Relaxed crystal structures

PCl2F (Pnma), relaxed in r2SCAN+D4:
{"group": "Pnma", "cell": {"a": 7.812, "b": 9.02, "c": 5.655}, "sites": [["P", "4c", 0.0417, 0.25, 0.0454], ["Cl", "8d", 0.1201, 0.0761, 0.2562], ["F", "4c", 0.1971, 0.25, 0.8649]]}

POCl3 (Pnma), relaxed in r2SCAN+D4:
{"group": "Pnma", "cell": {"a": 9.009, "b": 9.339, "c": 6.109}, "sites": [["P", "4c", 0.0451, 0.25, 0.0965], ["O", "4c", 0.8925, 0.25, 0.0171], ["Cl", "4c", 0.1982, 0.25, 0.8607], ["Cl", "8d", 0.0958, 0.0805, 0.2807]]}

CPNCl2 (P21), relaxed in r2SCAN+D4:
{"group": "P2_1", "cell": {"a": 5.815, "b": 7.002, "c": 6.045, "beta": 99.98}, "sites": [["P", "2a", 0.7113, 0, 0.2251], ["C", "2a", 0.8466, 0.1781, 0.0744], ["N", "2a", -0.0781, 0.2869, 0.9621], ["Cl", "2a", 0.4647, 0.1843, 0.3133], ["Cl", "2a", 0.9542, 0.997, 0.5129]]}

NH4PCl4 (C2/m), relaxed in r2SCAN+D4:
{"group": "C2/m", "cell": {"a": 7.939, "b": 8.423, "c": 12.514, "beta": 103.47}, "sites": [["N", "4g", 0, 0.2452, 0], ["H", "8j", 0.056, 0.3178, 0.9514], ["H", "8j", 0.0941, 0.1737, 0.0473], ["P", "4i", 0.394, 0, 0.656], ["Cl", "4i", 0.2401, 0, 0.4989], ["Cl", "4i", 0.296, 0, 0.1085], ["Cl", "8j", 0.2156, 0.3119, 0.2773]]}

PNH3Cl3 (P21/m), relaxed in r2SCAN+D4:
{"group": "P2_1/m", "cell": {"a": 6.518, "b": 7.917, "c": 4.919, "beta": 93.43}, "sites": [["P", "2e", 0.1351, 0.25, 0.489], ["Cl", "2e", 0.702, 0.25, 0.1992], ["Cl", "4f", 0.1916, 0.05, 0.2393], ["N", "2e", 0.4002, 0.25, 0.6507], ["H", "2e", 0.5137, 0.25, 0.5038], ["H", "4f", 0.4228, 0.1468, 0.7742]]}

PCl3·H2O (P21), relaxed in r2SCAN+D4:
{"group": "P2_1", "cell": {"a": 6.264, "b": 4.771, "c": 9.778, "beta": 101.89}, "sites": [["P", "2a", 0.2927, 0, 0.7801], ["Cl", "2a", 0.4206, -0.1296, 0.6117], ["Cl", "2a", 0.5257, 0.2916, 0.8625], ["Cl", "2a", 1.0421, 0.2539, 0.6783], ["O", "2a", 0.1012, 0.2218, 1.0361], ["H", "2a", 0.0351, 0.4053, 1.0074], ["H", "2a", 0.1701, 0.2432, 0.1329]]}

PHCl2 (P-1), relaxed in r2SCAN+D4:
{"group": "P-1", "cell": {"a": 9.881, "b": 6.071, "c": 3.979, "alpha": 60.66, "beta": 61.75, "gamma": 70.17}, "sites": [["P", "2i", 0.1568, 0.9275, -0.107], ["H", "2i", 0.1377, 0.7886, 0.3173], ["Cl", "2i", 0.1951, 0.2597, 0.8372], ["Cl", "2i", 0.3794, 0.7561, 0.6553]]}

(AsHCl2)(PHCl2) (P1), relaxed in r2SCAN+D4:
{"group": "P1", "cell": {"a": 10.622, "b": 5.87, "c": 4.083, "alpha": 65.35, "beta": 57.56, "gamma": 69.13}, "sites": [["P", "1a", 0.1654, 0.9235, 0.887], ["H", "1a", 0.1639, 0.7802, 0.2672], ["Cl", "1a", 0.2095, 0.2487, 0.8526], ["Cl", "1a", 0.3747, 0.7511, 0.5438], ["As", "1a", 0.8215, 0.0985, 0.0111], ["H", "1a", 0.9108, 0.2015, 0.5529], ["Cl", "1a", 0.8418, 0.7186, -0.02], ["Cl", "1a", 0.603, 0.2768, 0.0037]]}

PHClF (P-1), relaxed in r2SCAN+D4:
{"group": "P-1", "cell": {"a": 10.167, "b": 4.501, "c": 4.071, "alpha": 63.85, "beta": 74.85, "gamma": 67.24}, "sites": [["P", "2i", 0.1465, 0.929, 0.9093], ["H", "2i", 0.1765, 0.6696, 0.2643], ["F", "2i", 0.1421, 0.2524, 0.9869], ["Cl", "2i", 0.3546, 0.8108, 0.6642]]}

PClF2 (P-1), relaxed in r2SCAN+D4:
{"group": "P-1", "cell": {"a": 10.984, "b": 4.67, "c": 4.362, "alpha": 62.47, "beta": 69.83, "gamma": 66.04}, "sites": [["P", "2i", 0.1631, 0.9116, 0.9208], ["F", "2i", 0.1667, 0.627, 0.3031], ["F", "2i", 0.1529, 0.2049, 1.0242], ["Cl", "2i", 0.3661, 0.7873, 0.7096]]}

(PHClF)(PClF2) (P1), relaxed in r2SCAN+D4:
{"group": "P1", "cell": {"a": 10.53, "b": 4.605, "c": 4.22, "alpha": 63.5, "beta": 72.39, "gamma": 66.8}, "sites": [["P", "1a", 0.155, 0.92, 0.915], ["F", "1a", 0.1661, 0.6302, 0.3006], ["F", "1a", 0.1502, 0.2132, 0.0209], ["Cl", "1a", 0.3617, 0.7937, 0.6968], ["P", "1a", 0.8457, 0.0813, 0.0851], ["H", "1a", 0.8235, 0.3299, 0.7363], ["F", "1a", 0.8564, 0.7626, 0.0043], ["Cl", "1a", 0.64, 0.1988, 0.3181]]}

(PHClF)(PClF2) (P1), relaxed in r2SCAN:
{"group": "P1", "cell": {"a": 10.799, "b": 4.68, "c": 4.331, "alpha": 63.62, "beta": 72.36, "gamma": 66.95}, "sites": [["P", "1a", 0.155, 0.92, 0.915], ["F", "1a", 0.1653, 0.6369, 0.2911], ["F", "1a", 0.1504, 0.2104, 0.0157], ["Cl", "1a", 0.3564, 0.7962, 0.7011], ["P", "1a", 0.8441, 0.0816, 0.0904], ["H", "1a", 0.8216, 0.3254, 0.7512], ["F", "1a", 0.8542, 0.7681, 0.012], ["Cl", "1a", 0.644, 0.1973, 0.3203]]}

(PHClF)(PCl2F) (P1), relaxed in r2SCAN+D4:
{"group": "P1", "cell": {"a": 11.13, "b": 6.131, "c": 4.253, "alpha": 50.49, "beta": 59.42, "gamma": 55.69}, "sites": [["P", "1a", 0.158, 0.93, 0.915], ["F", "1a", 0.2308, 0.7296, 0.2981], ["Cl", "1a", 0.0205, 0.316, 0.9792], ["Cl", "1a", 0.3324, 1.0601, 0.4429], ["P", "1a", 0.7699, 0.0235, 0.2546], ["H", "1a", 0.7991, 0.204, 0.8091], ["F", "1a", 0.6973, 0.8438, 0.2903], ["Cl", "1a", 0.5833, 0.3663, 0.3521]]}

(PHClF)(PClF2) (P1), relaxed in r2SCAN+D4:
{"group": "P1", "cell": {"a": 10.369, "b": 5.323, "c": 4.218, "alpha": 57.97, "beta": 68.23, "gamma": 56.59}, "sites": [["P", "1a", 0.177, 0.927, 0.911], ["F", "1a", 0.1601, 0.6632, 0.3246], ["F", "1a", 0.245, 0.0775, 1.008], ["F", "1a", 0.3362, 0.6859, 0.7708], ["P", "1a", 0.7491, 0.1263, 0.1127], ["H", "1a", 0.6753, 0.3048, 0.7822], ["Cl", "1a", 0.8754, 0.6826, 0.059], ["Cl", "1a", 0.5584, 0.0766, 0.4778]]}

(PHClF)(PClF2) (P1), relaxed in r2SCAN+D4:
{"group": "P1", "cell": {"a": 8.104, "b": 6.236, "c": 4.587, "alpha": 66.02, "beta": 57, "gamma": 54.66}, "sites": [["P", "1a", 0.152, 0.228, 0.5215], ["F", "1a", 0.3566, 0.2551, 0.1882], ["F", "1a", 0.1987, 0.2473, 0.7998], ["Cl", "1a", 0.2891, 0.8181, 0.5887], ["P", "1a", 0.8639, 0.7887, 0.4457], ["H", "1a", 0.67, 0.7839, 0.7444], ["F", "1a", 0.8181, 0.7599, 0.1689], ["Cl", "1a", 0.7365, 0.1961, 0.3665]]}
